Relaxed structures: In2HfSe3

One point defect at a time was put into In2HfSe3: Se vacancy (1-fold site); Hf vacancy; Hf interstitial. The perfect cell has 48 atoms. Its lattice was held, and the atoms relaxed.

A neutral Hf vacancy in In2HfSe3 (P21/m), 48-atom cell, relaxed in rVV10:
47
Lattice="-8.1937 7.8295 -0.0305 -8.1937 -7.8295 -0.0305 6.7773 0 10.6317" pbc="T T T"
Se -10.645 -4.893 0.075
Se -10.675 -0.912 0.136
Se -2.481 -1.045 0.166
Se -10.69 2.936 0.225
In -7.978 -4.893 1.533
Hf -11.806 -2.929 1.508
In -7.473 -0.736 1.531
Hf -3.612 0.971 1.538
In -7.473 6.608 1.531
Hf -3.654 -2.934 1.798
Hf -11.847 0.976 1.767
In -8.094 2.936 2.112
Se -4.977 -4.893 3.111
Se -9.496 -2.753 3.089
Se -13.093 -1.047 3.085
Se -4.899 -0.91 3.115
Se -1.302 0.795 3.119
Se -4.602 2.936 3.271
Se -9.812 0.881 3.448
Se -1.618 -2.839 3.479
In -2.143 2.936 4.443
In -2.879 -4.893 5.274
In -6.852 -2.961 5.413
In -11.114 -1.125 5.428
In -6.908 1.034 5.447
In 1.342 1.004 5.443
In -6.908 4.838 5.447
In -2.921 -0.832 5.458
Se -0.882 2.936 6.736
Se -8.117 -1.017 7.304
Se 0.077 -0.94 7.334
Se -4.562 -2.712 7.355
Se 3.632 0.754 7.386
Se -8.201 2.936 7.423
Se -4.735 1.044 7.588
Se -4.735 4.829 7.588
Hf -5.943 -1.052 8.841
In -1.719 1.029 8.848
In -1.719 4.844 8.848
In -1.892 -6.904 8.902
In -1.892 -2.883 8.902
Hf 2.251 -0.905 8.871
Hf -6.05 2.936 8.955
Se 1.069 -2.91 10.541
Se -7.124 0.953 10.511
Se 1.156 1.023 10.452
Se 1.156 4.85 10.452

A neutral Hf interstitial in In2HfSe3 (P21/m), 48-atom cell, spin-polarized, relaxed in rVV10:
49
Lattice="-8.1937 7.8295 -0.0305 -8.1937 -7.8295 -0.0305 6.7773 0 10.6317" pbc="T T T"
Se -10.65 -4.799 0.006
Se -2.456 -0.994 0.037
Se -10.781 -0.984 0.089
Se -10.781 3.021 0.089
In -7.83 -4.65 1.6
Hf -11.908 -2.905 1.625
Hf -3.521 1.019 1.577
In -7.83 6.687 1.6
Hf -3.715 -2.887 1.655
Hf -11.885 1.019 1.65
In -7.918 -0.959 1.821
In -7.918 2.997 1.821
Se -4.98 -4.839 3.028
Se -13.174 -0.953 2.998
Se -4.914 -0.855 3.007
Se -4.914 2.893 3.007
Se -1.338 1.019 3.052
Se -9.849 -2.937 3.335
Se -9.788 1.019 3.259
Se -1.655 -2.855 3.366
In -2.798 -0.845 4.935
In -2.798 2.882 4.935
In 1.459 1.019 5.102
In -6.932 -2.874 5.171
In -11.019 -0.937 5.234
In -6.932 4.911 5.171
In -2.826 -4.855 5.264
In -6.811 1.019 5.314
Se -8.119 -0.964 7.213
Hf -1.806 1.019 7.152
Se -8.119 3.001 7.213
Se 0.018 -0.854 7.256
Se 0.018 2.891 7.256
Se -4.756 -2.883 7.367
Se 3.495 1.019 7.408
Se -4.756 4.921 7.367
Se -4.589 1.019 7.591
In -1.691 -6.811 8.794
In -1.828 -2.816 8.799
Hf -6.049 -0.993 8.831
Hf -6.049 3.031 8.831
In -1.828 4.853 8.799
Hf 2.333 -0.925 8.85
Hf 2.333 2.962 8.85
In -1.73 1.019 10.109
Se 1.047 -2.825 10.38
Se -7.164 1.019 10.377
Se 1.242 1.019 10.383
Se 1.047 4.862 10.38
